Relaxed structures from a DFT study of the reaction GaMe3 → GaMe2* + Me* (dissociative adsorption) on bare Mo(110)

They can include metastable forms and reference structures, such as a clean host or a free molecule. Learned potentials proposed many of the starting structures, and made any amorphous part.

A slab (C3GaH9Mo64), relaxed in r2SCAN+rVV10 with the first 32 atoms held:
77
Lattice="10.8912 0 0 -3.6304 10.2683 0 0 0 25" pbc="T T F"
Mo 0.908 1.284 6
Mo 3.63 1.284 6
Mo 6.353 1.284 6
Mo 9.076 1.284 6
Mo 0 3.851 6
Mo 2.723 3.851 6
Mo 5.446 3.851 6
Mo 8.168 3.851 6
Mo -0.908 6.418 6
Mo 1.815 6.418 6
Mo 4.538 6.418 6
Mo 7.261 6.418 6
Mo -1.815 8.985 6
Mo 0.908 8.985 6
Mo 3.63 8.985 6
Mo 6.353 8.985 6
Mo 0 0 8.223
Mo 2.723 0 8.223
Mo 5.446 0 8.223
Mo 8.168 0 8.223
Mo -0.908 2.567 8.223
Mo 1.815 2.567 8.223
Mo 4.538 2.567 8.223
Mo 7.261 2.567 8.223
Mo -1.815 5.134 8.223
Mo 0.908 5.134 8.223
Mo 3.63 5.134 8.223
Mo 6.353 5.134 8.223
Mo -2.723 7.701 8.223
Mo 0 7.701 8.223
Mo 2.723 7.701 8.223
Mo 5.446 7.701 8.223
Mo 0.904 1.283 10.446
Mo 3.624 1.28 10.445
Mo 9.066 1.29 10.446
Mo -0.001 3.85 10.448
Mo 1.813 6.419 10.446
Mo 7.262 6.424 10.445
Mo 3.631 8.986 10.448
Mo 6.353 8.988 10.447
Mo 6.339 1.296 10.467
Mo 2.732 3.846 10.461
Mo 5.462 3.839 10.477
Mo 8.152 3.86 10.468
Mo -0.906 6.413 10.454
Mo 4.545 6.41 10.461
Mo -1.813 8.983 10.462
Mo 0.913 8.986 10.454
Mo 10.889 0.002 12.582
Mo -0.883 2.57 12.565
Mo 1.787 2.567 12.568
Mo 0.903 5.144 12.594
Mo -1.795 5.157 12.573
Mo 3.595 5.159 12.557
Mo -2.713 7.715 12.572
Mo 0.012 7.692 12.598
Mo 2.712 7.702 12.594
Mo 5.436 7.728 12.569
Mo 1.801 10.242 12.573
Mo 4.543 10.244 12.565
Mo -0.917 10.254 12.572
Mo 4.495 2.526 12.673
Mo 7.301 2.539 12.682
Mo 6.378 5.188 12.674
H 8.218 1.891 14.517
H 3.503 2.139 14.624
H 6.409 6.254 14.623
Ga 5.906 3.525 14.774
C 7.519 2.385 15.25
C 4.184 2.663 15.341
C 6.144 5.436 15.34
H 7.141 1.551 15.844
H 8.179 3.019 15.844
H 3.564 3.426 15.812
H 5.219 5.766 15.813
H 4.445 1.881 16.057
H 6.97 5.452 16.055

A slab (C3GaH9Mo64), relaxed in r2SCAN+rVV10 with the first 32 atoms held:
77
Lattice="10.8912 0 0 -3.6304 10.2683 0 0 0 25" pbc="T T F"
Mo 0.908 1.284 6
Mo 3.63 1.284 6
Mo 6.353 1.284 6
Mo 9.076 1.284 6
Mo 0 3.851 6
Mo 2.723 3.851 6
Mo 5.446 3.851 6
Mo 8.168 3.851 6
Mo -0.908 6.418 6
Mo 1.815 6.418 6
Mo 4.538 6.418 6
Mo 7.261 6.418 6
Mo -1.815 8.985 6
Mo 0.908 8.985 6
Mo 3.63 8.985 6
Mo 6.353 8.985 6
Mo 0 0 8.223
Mo 2.723 0 8.223
Mo 5.446 0 8.223
Mo 8.168 0 8.223
Mo -0.908 2.567 8.223
Mo 1.815 2.567 8.223
Mo 4.538 2.567 8.223
Mo 7.261 2.567 8.223
Mo -1.815 5.134 8.223
Mo 0.908 5.134 8.223
Mo 3.63 5.134 8.223
Mo 6.353 5.134 8.223
Mo -2.723 7.701 8.223
Mo 0 7.701 8.223
Mo 2.723 7.701 8.223
Mo 5.446 7.701 8.223
Mo 0.904 1.282 10.446
Mo 3.624 1.28 10.444
Mo 9.066 1.29 10.446
Mo 0 3.85 10.448
Mo 1.814 6.419 10.446
Mo 7.262 6.424 10.446
Mo 3.631 8.986 10.448
Mo 6.353 8.988 10.447
Mo 6.339 1.296 10.468
Mo 2.733 3.846 10.461
Mo 5.463 3.839 10.477
Mo 8.153 3.86 10.467
Mo -0.907 6.413 10.455
Mo 4.545 6.41 10.461
Mo -1.813 8.983 10.462
Mo 0.912 8.985 10.454
Mo 10.889 0.002 12.582
Mo -0.883 2.57 12.565
Mo 1.787 2.566 12.569
Mo 0.903 5.144 12.594
Mo -1.795 5.157 12.574
Mo 3.595 5.159 12.557
Mo -2.713 7.715 12.572
Mo 0.012 7.694 12.599
Mo 2.713 7.702 12.594
Mo 5.436 7.728 12.569
Mo 1.801 10.241 12.573
Mo 4.543 10.245 12.565
Mo -0.917 10.255 12.571
Mo 4.495 2.524 12.674
Mo 7.302 2.538 12.683
Mo 6.377 5.187 12.673
H 8.22 1.89 14.516
H 3.51 2.121 14.622
H 6.41 6.25 14.629
Ga 5.905 3.523 14.773
C 7.519 2.383 15.248
C 4.184 2.655 15.338
C 6.141 5.433 15.344
H 7.141 1.549 15.842
H 8.178 3.018 15.843
H 3.557 3.415 15.806
H 5.215 5.763 15.815
H 4.449 1.877 16.058
H 6.965 5.446 16.062

A slab (C3GaH9Mo64), relaxed in r2SCAN+rVV10 with the first 32 atoms held:
77
Lattice="10.8912 0 0 -3.6304 10.2683 0 0 0 25" pbc="T T F"
Mo 0.908 1.284 6
Mo 3.63 1.284 6
Mo 6.353 1.284 6
Mo 9.076 1.284 6
Mo 0 3.851 6
Mo 2.723 3.851 6
Mo 5.446 3.851 6
Mo 8.168 3.851 6
Mo -0.908 6.418 6
Mo 1.815 6.418 6
Mo 4.538 6.418 6
Mo 7.261 6.418 6
Mo -1.815 8.985 6
Mo 0.908 8.985 6
Mo 3.63 8.985 6
Mo 6.353 8.985 6
Mo 0 0 8.223
Mo 2.723 0 8.223
Mo 5.446 0 8.223
Mo 8.168 0 8.223
Mo -0.908 2.567 8.223
Mo 1.815 2.567 8.223
Mo 4.538 2.567 8.223
Mo 7.261 2.567 8.223
Mo -1.815 5.134 8.223
Mo 0.908 5.134 8.223
Mo 3.63 5.134 8.223
Mo 6.353 5.134 8.223
Mo -2.723 7.701 8.223
Mo 0 7.701 8.223
Mo 2.723 7.701 8.223
Mo 5.446 7.701 8.223
Mo 3.628 1.281 10.447
Mo 9.077 1.283 10.444
Mo 0.002 3.85 10.446
Mo 1.813 6.419 10.441
Mo 7.262 6.42 10.447
Mo 3.632 8.983 10.446
Mo 0.905 1.285 10.45
Mo 6.34 1.294 10.469
Mo 2.732 3.838 10.454
Mo 5.438 3.857 10.46
Mo 8.154 3.859 10.469
Mo -0.901 6.416 10.457
Mo 4.554 6.413 10.454
Mo -1.815 8.984 10.461
Mo 0.911 8.979 10.458
Mo 6.351 8.987 10.451
Mo 7.292 2.544 12.549
Mo 10.879 0.009 12.591
Mo -0.894 2.557 12.586
Mo 1.812 2.565 12.583
Mo -1.784 5.131 12.567
Mo 0.915 5.131 12.583
Mo 3.62 5.142 12.571
Mo -2.716 7.714 12.568
Mo 0.003 7.7 12.589
Mo 2.728 7.694 12.581
Mo 5.447 7.704 12.583
Mo 1.829 10.241 12.566
Mo -0.918 10.259 12.569
Mo 4.552 10.26 12.586
Mo 4.506 2.561 12.733
Mo 6.347 5.168 12.734
H 4.704 1.336 14.516
H 7.569 5.389 14.514
Ga 4.824 4.288 14.859
C 4.858 2.227 15.18
C 6.776 4.953 15.18
H 5.827 2.055 15.653
H 7.26 4.101 15.661
H 4.055 2.116 15.912
H 6.611 5.753 15.906
H 2.664 4.716 16.191
H 3.672 6.176 16.179
C 3.686 5.089 16.267
H 4.093 4.817 17.244

A slab (C3GaH9Mo64), relaxed in r2SCAN+rVV10 with the first 32 atoms held:
77
Lattice="10.8912 0 0 -3.6304 10.2683 0 0 0 25" pbc="T T F"
Mo 0.908 1.284 6
Mo 3.63 1.284 6
Mo 6.353 1.284 6
Mo 9.076 1.284 6
Mo 0 3.851 6
Mo 2.723 3.851 6
Mo 5.446 3.851 6
Mo 8.168 3.851 6
Mo -0.908 6.418 6
Mo 1.815 6.418 6
Mo 4.538 6.418 6
Mo 7.261 6.418 6
Mo -1.815 8.985 6
Mo 0.908 8.985 6
Mo 3.63 8.985 6
Mo 6.353 8.985 6
Mo 0 0 8.223
Mo 2.723 0 8.223
Mo 5.446 0 8.223
Mo 8.168 0 8.223
Mo -0.908 2.567 8.223
Mo 1.815 2.567 8.223
Mo 4.538 2.567 8.223
Mo 7.261 2.567 8.223
Mo -1.815 5.134 8.223
Mo 0.908 5.134 8.223
Mo 3.63 5.134 8.223
Mo 6.353 5.134 8.223
Mo -2.723 7.701 8.223
Mo 0 7.701 8.223
Mo 2.723 7.701 8.223
Mo 5.446 7.701 8.223
Mo 0.904 1.283 10.445
Mo 3.625 1.28 10.444
Mo 9.066 1.29 10.446
Mo -0.001 3.85 10.448
Mo 1.814 6.419 10.447
Mo 7.262 6.424 10.444
Mo 3.631 8.986 10.448
Mo 6.352 8.988 10.446
Mo 6.339 1.296 10.466
Mo 2.732 3.845 10.46
Mo 5.462 3.839 10.477
Mo 8.152 3.859 10.466
Mo -0.907 6.413 10.454
Mo 4.545 6.41 10.461
Mo -1.813 8.985 10.462
Mo 0.912 8.985 10.454
Mo 10.89 0.001 12.581
Mo -0.885 2.571 12.564
Mo 1.787 2.568 12.566
Mo 0.903 5.144 12.594
Mo -1.796 5.158 12.574
Mo 3.594 5.159 12.556
Mo -2.713 7.714 12.571
Mo 0.014 7.692 12.598
Mo 2.711 7.704 12.594
Mo 5.436 7.728 12.567
Mo 1.799 10.242 12.574
Mo 4.544 10.245 12.565
Mo -0.916 10.253 12.571
Mo 4.495 2.527 12.674
Mo 7.3 2.539 12.68
Mo 6.376 5.187 12.673
H 8.22 1.889 14.518
H 3.502 2.139 14.623
H 6.411 6.253 14.623
Ga 5.909 3.523 14.772
C 7.52 2.383 15.25
C 4.186 2.661 15.339
C 6.145 5.434 15.339
H 7.142 1.549 15.845
H 8.179 3.018 15.844
H 3.569 3.423 15.814
H 5.22 5.763 15.812
H 4.448 1.876 16.052
H 6.971 5.449 16.054

A slab (C3GaH9Mo64), relaxed in r2SCAN+rVV10 with the first 32 atoms held:
77
Lattice="10.8912 0 0 -3.6304 10.2683 0 0 0 25" pbc="T T F"
Mo 0.908 1.284 6
Mo 3.63 1.284 6
Mo 6.353 1.284 6
Mo 9.076 1.284 6
Mo 0 3.851 6
Mo 2.723 3.851 6
Mo 5.446 3.851 6
Mo 8.168 3.851 6
Mo -0.908 6.418 6
Mo 1.815 6.418 6
Mo 4.538 6.418 6
Mo 7.261 6.418 6
Mo -1.815 8.985 6
Mo 0.908 8.985 6
Mo 3.63 8.985 6
Mo 6.353 8.985 6
Mo 0 0 8.223
Mo 2.723 0 8.223
Mo 5.446 0 8.223
Mo 8.168 0 8.223
Mo -0.908 2.567 8.223
Mo 1.815 2.567 8.223
Mo 4.538 2.567 8.223
Mo 7.261 2.567 8.223
Mo -1.815 5.134 8.223
Mo 0.908 5.134 8.223
Mo 3.63 5.134 8.223
Mo 6.353 5.134 8.223
Mo -2.723 7.701 8.223
Mo 0 7.701 8.223
Mo 2.723 7.701 8.223
Mo 5.446 7.701 8.223
Mo 0.902 1.277 10.433
Mo 8.182 3.856 10.434
Mo 4.538 6.418 10.446
Mo 0.906 8.97 10.434
Mo 3.639 1.282 10.467
Mo 6.346 1.29 10.456
Mo 9.072 1.288 10.458
Mo -0.008 3.851 10.451
Mo 2.721 3.854 10.453
Mo 5.439 3.853 10.473
Mo -0.904 6.417 10.453
Mo 1.827 6.411 10.462
Mo 7.269 6.415 10.455
Mo -1.812 8.983 10.456
Mo 3.622 8.992 10.457
Mo 6.352 8.976 10.453
Mo 0.008 0.005 12.585
Mo 5.46 0.026 12.628
Mo 1.801 2.519 12.592
Mo 7.24 2.543 12.624
Mo 4.506 2.579 12.643
Mo 9.955 2.566 12.584
Mo -1.805 5.118 12.59
Mo 0.895 5.132 12.593
Mo 6.376 5.144 12.561
Mo -2.707 7.699 12.587
Mo 0.015 7.703 12.589
Mo 5.46 7.71 12.57
Mo 2.713 7.752 12.567
Mo 4.606 10.228 12.577
Mo -0.909 10.267 12.582
Mo 3.663 5.155 12.73
C 5.781 1.684 14.35
H 5.751 0.628 14.728
H 6.764 2.076 14.722
Ga 2.535 3.892 14.717
H 4.409 6.078 14.716
H 5.023 2.212 14.957
C 3.834 5.356 15.326
H 4.567 4.819 15.931
H 3.192 5.967 15.964
H 1.289 2.096 16.086
C 1.907 2.957 16.333
H 2.766 2.631 16.923
H 1.319 3.661 16.925

A slab (C3GaH9Mo64), relaxed in r2SCAN+rVV10 with the first 32 atoms held:
77
Lattice="10.8912 0 0 -3.6304 10.2683 0 0 0 25" pbc="T T F"
Mo 0.908 1.284 6
Mo 3.63 1.284 6
Mo 6.353 1.284 6
Mo 9.076 1.284 6
Mo 0 3.851 6
Mo 2.723 3.851 6
Mo 5.446 3.851 6
Mo 8.168 3.851 6
Mo -0.908 6.418 6
Mo 1.815 6.418 6
Mo 4.538 6.418 6
Mo 7.261 6.418 6
Mo -1.815 8.985 6
Mo 0.908 8.985 6
Mo 3.63 8.985 6
Mo 6.353 8.985 6
Mo 0 0 8.223
Mo 2.723 0 8.223
Mo 5.446 0 8.223
Mo 8.168 0 8.223
Mo -0.908 2.567 8.223
Mo 1.815 2.567 8.223
Mo 4.538 2.567 8.223
Mo 7.261 2.567 8.223
Mo -1.815 5.134 8.223
Mo 0.908 5.134 8.223
Mo 3.63 5.134 8.223
Mo 6.353 5.134 8.223
Mo -2.723 7.701 8.223
Mo 0 7.701 8.223
Mo 2.723 7.701 8.223
Mo 5.446 7.701 8.223
Mo 0.894 1.277 10.434
Mo 8.168 3.851 10.446
Mo 4.54 6.433 10.434
Mo 0.902 8.977 10.433
Mo 3.625 1.292 10.467
Mo 6.357 1.282 10.453
Mo 9.067 1.292 10.463
Mo 0.009 3.845 10.457
Mo 2.732 3.846 10.456
Mo 5.45 3.844 10.472
Mo -0.915 6.414 10.453
Mo 1.821 6.416 10.458
Mo 7.255 6.424 10.453
Mo -1.818 8.988 10.456
Mo 3.633 8.978 10.452
Mo 6.351 8.988 10.453
Mo -0.003 0.014 12.589
Mo 4.561 2.541 12.643
Mo -0.855 2.574 12.566
Mo 1.836 2.59 12.627
Mo -1.812 5.149 12.569
Mo 3.616 5.106 12.624
Mo 0.845 5.186 12.578
Mo 6.354 5.159 12.563
Mo 0.002 7.71 12.585
Mo 2.73 7.673 12.584
Mo 5.428 7.703 12.59
Mo 8.16 7.716 12.588
Mo 1.777 10.237 12.59
Mo -0.908 10.266 12.581
Mo 4.541 10.255 12.594
Mo 7.268 2.608 12.73
C 3.29 3.446 14.348
Ga 6.445 1.127 14.715
H 2.306 3.063 14.728
H 7.918 3.595 14.716
H 3.333 4.502 14.722
H 4.043 2.905 14.949
C 7.413 2.823 15.329
H 6.671 3.352 15.93
H 8.194 2.41 15.97
H 1.544 9.6 16.062
C 5.756 0.215 16.32
H 5.133 0.905 16.893
H 2.978 10.184 16.935

A slab (C3GaH9Mo64), relaxed in r2SCAN+rVV10 with the first 32 atoms held:
77
Lattice="10.8912 0 0 -3.6304 10.2683 0 0 0 25" pbc="T T F"
Mo 0.908 1.284 6
Mo 3.63 1.284 6
Mo 6.353 1.284 6
Mo 9.076 1.284 6
Mo 0 3.851 6
Mo 2.723 3.851 6
Mo 5.446 3.851 6
Mo 8.168 3.851 6
Mo -0.908 6.418 6
Mo 1.815 6.418 6
Mo 4.538 6.418 6
Mo 7.261 6.418 6
Mo -1.815 8.985 6
Mo 0.908 8.985 6
Mo 3.63 8.985 6
Mo 6.353 8.985 6
Mo 0 0 8.223
Mo 2.723 0 8.223
Mo 5.446 0 8.223
Mo 8.168 0 8.223
Mo -0.908 2.567 8.223
Mo 1.815 2.567 8.223
Mo 4.538 2.567 8.223
Mo 7.261 2.567 8.223
Mo -1.815 5.134 8.223
Mo 0.908 5.134 8.223
Mo 3.63 5.134 8.223
Mo 6.353 5.134 8.223
Mo -2.723 7.701 8.223
Mo 0 7.701 8.223
Mo 2.723 7.701 8.223
Mo 5.446 7.701 8.223
Mo 0.893 1.277 10.432
Mo 8.168 3.852 10.445
Mo 4.539 6.433 10.434
Mo 0.902 8.976 10.432
Mo 3.624 1.292 10.466
Mo 6.355 1.283 10.453
Mo 9.067 1.292 10.462
Mo 0.01 3.845 10.458
Mo 2.732 3.846 10.456
Mo 5.449 3.844 10.472
Mo -0.915 6.413 10.453
Mo 1.821 6.416 10.459
Mo 7.255 6.423 10.453
Mo -1.817 8.987 10.456
Mo 3.634 8.98 10.455
Mo 6.352 8.988 10.453
Mo -0.003 0.013 12.587
Mo 2.723 0.001 12.579
Mo 4.568 2.546 12.65
Mo -0.851 2.572 12.564
Mo 1.839 2.591 12.628
Mo 3.615 5.107 12.624
Mo -1.813 5.152 12.569
Mo 0.845 5.188 12.578
Mo 6.357 5.154 12.568
Mo 0.004 7.712 12.585
Mo 2.728 7.673 12.59
Mo 5.427 7.698 12.589
Mo 8.159 7.716 12.587
Mo 1.784 10.233 12.59
Mo 4.537 10.246 12.592
Mo 7.26 2.614 12.727
C 3.284 3.454 14.348
Ga 6.397 1.156 14.714
H 2.303 3.07 14.731
H 8.163 3.427 14.687
H 3.327 4.51 14.722
H 4.042 2.915 14.947
C 7.576 2.723 15.308
H 8.314 2.195 15.915
H 6.936 3.339 15.943
H 1.33 9.784 16.093
C 5.664 0.31 16.335
H 5.161 1.069 16.94
H 2.862 10.161 16.911

A slab (C3GaH9Mo64), relaxed in r2SCAN+rVV10 with the first 32 atoms held:
77
Lattice="10.8912 0 0 -3.6304 10.2683 0 0 0 25" pbc="T T F"
Mo 0.908 1.284 6
Mo 3.63 1.284 6
Mo 6.353 1.284 6
Mo 9.076 1.284 6
Mo 0 3.851 6
Mo 2.723 3.851 6
Mo 5.446 3.851 6
Mo 8.168 3.851 6
Mo -0.908 6.418 6
Mo 1.815 6.418 6
Mo 4.538 6.418 6
Mo 7.261 6.418 6
Mo -1.815 8.985 6
Mo 0.908 8.985 6
Mo 3.63 8.985 6
Mo 6.353 8.985 6
Mo 0 0 8.223
Mo 2.723 0 8.223
Mo 5.446 0 8.223
Mo 8.168 0 8.223
Mo -0.908 2.567 8.223
Mo 1.815 2.567 8.223
Mo 4.538 2.567 8.223
Mo 7.261 2.567 8.223
Mo -1.815 5.134 8.223
Mo 0.908 5.134 8.223
Mo 3.63 5.134 8.223
Mo 6.353 5.134 8.223
Mo -2.723 7.701 8.223
Mo 0 7.701 8.223
Mo 2.723 7.701 8.223
Mo 5.446 7.701 8.223
Mo 2.726 3.861 10.44
Mo 8.172 3.863 10.429
Mo 0.906 8.98 10.442
Mo 6.336 8.981 10.44
Mo 0.911 1.282 10.451
Mo 3.634 1.278 10.471
Mo 6.349 1.282 10.453
Mo 9.079 1.276 10.457
Mo 0.009 3.851 10.457
Mo 5.443 3.854 10.455
Mo -0.902 6.424 10.454
Mo 1.822 6.411 10.455
Mo 4.539 6.419 10.452
Mo 7.26 6.421 10.457
Mo -1.829 8.99 10.461
Mo 3.618 8.99 10.465
Mo -0.002 0.041 12.629
Mo 8.203 0.022 12.597
Mo 1.796 2.548 12.625
Mo 4.552 2.572 12.6
Mo 7.285 2.598 12.594
Mo 9.928 2.608 12.576
Mo 0.908 5.104 12.592
Mo 3.622 5.117 12.591
Mo 6.329 5.144 12.586
Mo 9.069 5.131 12.581
Mo -0.015 7.688 12.558
Mo 2.737 7.674 12.56
Mo 5.454 7.719 12.589
Mo 8.168 7.691 12.58
Mo -0.902 10.241 12.601
Mo 1.771 10.253 12.729
C 1.521 0.847 14.337
H 0.546 0.464 14.734
Ga 6.385 1.353 14.718
H 1.58 1.897 14.725
H 1.324 9.131 14.718
H 2.289 0.293 14.91
C 1.81 9.914 15.331
H 2.597 9.406 15.892
H 4.672 0.016 16.013
H 7.531 3.237 16.052
C 6.965 2.347 16.316
H 7.582 1.693 16.936
H 6.079 2.642 16.883
